Relaxed structures from a DFT study of these cases:
- a parallel bilayer of BN in Ab Bc stacking; under a vertical pressure of 1 GPa, sites lettered from the bottom, anions in capitals
- a parallel bilayer of BN midway between Ab Bc and Ab Ca stacking; under a vertical pressure of 1 GPa, sites lettered from the bottom, anions in capitals
- a parallel bilayer of BN in Ab Ab stacking; under a vertical pressure of 1 GPa, sites lettered from the bottom, anions in capitals
- a parallel bilayer of BN sliding from Ab Bc to Ab Ca stacking; under a vertical pressure of 1 GPa, sites lettered from the bottom, anions in capitals
- a parallel bilayer of BN with its upper layer shifted 1/6 of the cell's long diagonal from Ab Ab stacking; under a vertical pressure of 1 GPa, sites lettered from the bottom, anions in capitals
- a parallel bilayer of BN with its upper layer shifted 5/12 of the cell's long diagonal from Ab Ab stacking; under a vertical pressure of 1 GPa, sites lettered from the bottom, anions in capitals

They can include metastable forms, forms that only their symmetry keeps from distorting, and reference structures, such as a clean host or a free molecule. Many lattices were held, and may come from another functional.

A free-standing sheet (2 B and 2 N atoms), relaxed in r2SCAN+rVV10 under a vertical pressure of 1 GPa:
4
Lattice="2.1632 -1.2489 0 2.1632 1.2489 0 0 0 18" pbc="T T F"
N 0 0 7.262
B 1.442 0 7.264
N 0 0 10.738
B 1.442 0 10.736

A free-standing sheet (2 B and 2 N atoms), relaxed in r2SCAN+rVV10 with the layers' lateral shift held under a vertical pressure of 1 GPa:
4
Lattice="2.1632 -1.2489 0 2.1632 1.2489 0 0 0 18" pbc="T T F"
N 0 0 7.327
B 1.442 0 7.329
N 0.721 0 10.672
B 2.163 0 10.671

A free-standing sheet (2 B and 2 N atoms), relaxed in r2SCAN+rVV10 under a vertical pressure of 1 GPa:
4
Lattice="2.1632 -1.2489 0 2.1632 1.2489 0 0 0 18" pbc="T T F"
N 0 0 7.394
B 1.442 0 7.396
N 1.442 0 10.605
B 2.884 0 10.604

A free-standing sheet (2 B and 2 N atoms), relaxed in r2SCAN+rVV10 with the layers' lateral shift held under a vertical pressure of 1 GPa:
4
Lattice="2.1632 -1.2489 0 2.1632 1.2489 0 0 0 18" pbc="T T F"
N 0 0 7.385
B 1.442 0 7.386
N 1.803 0 10.615
B 3.245 0 10.614

A free-standing sheet (2 B and 2 N atoms), relaxed in r2SCAN+rVV10 with the layers' lateral shift held under a vertical pressure of 1 GPa:
4
Lattice="2.1632 -1.2489 0 2.1632 1.2489 0 0 0 18" pbc="T T F"
N 0 0 7.376
B 1.442 0 7.378
N 2.163 0 10.624
B 3.606 0 10.622

A free-standing sheet (2 B and 2 N atoms), relaxed in rev-vdW-DF2 under a vertical pressure of 1 GPa:
4
Lattice="2.1726 -1.2544 0 2.1726 1.2544 0 0 0 18" pbc="T T F"
N 0 0 7.27
B 1.448 0 7.271
N 0 0 10.73
B 1.448 0 10.729

A free-standing sheet (2 B and 2 N atoms), relaxed in rev-vdW-DF2 with the layers' lateral shift held under a vertical pressure of 1 GPa:
4
Lattice="2.1726 -1.2544 0 2.1726 1.2544 0 0 0 18" pbc="T T F"
N 0 0 7.334
B 1.449 0 7.335
N 0.725 0 10.666
B 2.172 0 10.665

A free-standing sheet (2 B and 2 N atoms), relaxed in rev-vdW-DF2 under a vertical pressure of 1 GPa:
4
Lattice="2.1726 -1.2544 0 2.1726 1.2544 0 0 0 18" pbc="T T F"
N 0 0 7.401
B 1.448 0 7.402
N 1.448 0 10.599
B 2.897 0 10.598

A free-standing sheet (2 B and 2 N atoms), relaxed in rev-vdW-DF2 with the layers' lateral shift held under a vertical pressure of 1 GPa:
4
Lattice="2.1726 -1.2544 0 2.1726 1.2544 0 0 0 18" pbc="T T F"
N 0 0 7.391
B 1.448 0 7.392
N 1.81 0 10.609
B 3.259 0 10.608

A free-standing sheet (2 B and 2 N atoms), relaxed in rev-vdW-DF2 with the layers' lateral shift held under a vertical pressure of 1 GPa:
4
Lattice="2.1726 -1.2544 0 2.1726 1.2544 0 0 0 18" pbc="T T F"
N 0 0 7.383
B 1.449 0 7.384
N 2.172 0 10.617
B 3.621 0 10.616

A free-standing sheet (2 B and 2 N atoms), relaxed in optB86b-vdW under a vertical pressure of 1 GPa:
4
Lattice="2.1739 -1.2551 0 2.1739 1.2551 0 0 0 18" pbc="T T F"
N 0 0 7.276
B 1.449 0 7.277
N 0 0 10.724
B 1.449 0 10.723

A free-standing sheet (2 B and 2 N atoms), relaxed in optB86b-vdW with the layers' lateral shift held under a vertical pressure of 1 GPa:
4
Lattice="2.1739 -1.2551 0 2.1739 1.2551 0 0 0 18" pbc="T T F"
N 0 0 7.34
B 1.45 0 7.341
N 0.725 0 10.66
B 2.173 0 10.659

A free-standing sheet (2 B and 2 N atoms), relaxed in optB86b-vdW under a vertical pressure of 1 GPa:
4
Lattice="2.1739 -1.2551 0 2.1739 1.2551 0 0 0 18" pbc="T T F"
N 0 0 7.408
B 1.449 0 7.409
N 1.449 0 10.592
B 2.899 0 10.591

A free-standing sheet (2 B and 2 N atoms), relaxed in optB86b-vdW with the layers' lateral shift held under a vertical pressure of 1 GPa:
4
Lattice="2.1739 -1.2551 0 2.1739 1.2551 0 0 0 18" pbc="T T F"
N 0 0 7.398
B 1.449 0 7.399
N 1.811 0 10.602
B 3.261 0 10.601

A free-standing sheet (2 B and 2 N atoms), relaxed in optB86b-vdW with the layers' lateral shift held under a vertical pressure of 1 GPa:
4
Lattice="2.1739 -1.2551 0 2.1739 1.2551 0 0 0 18" pbc="T T F"
N 0 0 7.39
B 1.449 0 7.391
N 2.174 0 10.61
B 3.623 0 10.609

A free-standing sheet (2 B and 2 N atoms), relaxed in LDA under a vertical pressure of 1 GPa:
4
Lattice="2.156 -1.2447 0 2.156 1.2447 0 0 0 18" pbc="T T F"
N 0 0 7.276
B 1.437 0 7.278
N 0 0 10.724
B 1.437 0 10.722

A free-standing sheet (2 B and 2 N atoms), relaxed in LDA with the layers' lateral shift held under a vertical pressure of 1 GPa:
4
Lattice="2.156 -1.2447 0 2.156 1.2447 0 0 0 18" pbc="T T F"
N 0 0 7.352
B 1.438 0 7.354
N 0.719 0 10.648
B 2.156 0 10.646

A free-standing sheet (2 B and 2 N atoms), relaxed in LDA under a vertical pressure of 1 GPa:
4
Lattice="2.156 -1.2447 0 2.156 1.2447 0 0 0 18" pbc="T T F"
N 0 0 7.432
B 1.437 0 7.435
N 1.437 0 10.567
B 2.875 0 10.565

A free-standing sheet (2 B and 2 N atoms), relaxed in LDA with the layers' lateral shift held under a vertical pressure of 1 GPa:
4
Lattice="2.156 -1.2447 0 2.156 1.2447 0 0 0 18" pbc="T T F"
N 0 0 7.421
B 1.437 0 7.423
N 1.796 0 10.579
B 3.234 0 10.577

A free-standing sheet (2 B and 2 N atoms), relaxed in LDA with the layers' lateral shift held under a vertical pressure of 1 GPa:
4
Lattice="2.156 -1.2447 0 2.156 1.2447 0 0 0 18" pbc="T T F"
N 0 0 7.411
B 1.437 0 7.413
N 2.156 0 10.589
B 3.593 0 10.587

A free-standing sheet (2 B and 2 N atoms), relaxed in r2SCAN+rVV10 with the layers' lateral shift held under a vertical pressure of 1 GPa:
4
Lattice="2.1632 -1.2489 0 2.1632 1.2489 0 0 0 18" pbc="T T F"
N 2.163 -1.249 7.358
B 1.442 0 7.359
N 2.163 0.312 10.642
B 3.605 0.313 10.641
